Relaxed structures: Ge/GaP on In0.25Ga0.75P(110)

Each layer is strained to the substrate's lattice, and an alloy is one quasirandom cell.

Bulk GaP, strained in its (110) plane (GaP), relaxed in r2SCAN+rVV10:
{"group": "Imm2", "cell": {"a": 3.807, "b": 3.923, "c": 5.548}, "sites": [["Ga", "2a", 0, 0, 0.2518], ["P", "2b", 0, 0.5, 0.4982]]}

A superlattice of the two layers (8 Ga, 16 Ge and 8 P atoms), relaxed in r2SCAN:
32
Lattice="3.923 0 0 0 5.548 0 0 0 31.3538" pbc="T T T"
Ge 0 0.06 1.004
Ge 1.961 4.183 0.968
Ge 0 1.482 2.999
Ge 1.961 2.897 3.029
Ge 0 0.11 5.021
Ge 1.961 4.248 5.049
Ge 0 1.474 7.042
Ge 1.962 2.884 7.065
Ge 0 0.11 9.061
Ge 1.962 4.248 9.084
Ge 0 1.474 11.077
Ge 1.962 2.884 11.106
Ge 0 0.123 13.098
Ge 1.962 4.255 13.128
Ge 1.962 2.834 15.123
Ge 0 1.408 15.159
P 1.962 4.106 17.103
Ga 0 5.472 17.086
P 0 1.3 19.006
Ga 1.962 2.656 18.982
P 1.962 4.081 20.878
Ga 0 5.447 20.902
P 0 1.309 22.8
Ga 1.962 2.675 22.782
P 1.961 4.083 24.681
Ga 0 5.449 24.7
P 0 1.307 26.603
Ga 1.961 2.673 26.579
P 1.961 4.074 28.475
Ga 0 5.43 28.499
P 0 1.332 30.378
Ga 1.961 2.698 30.396
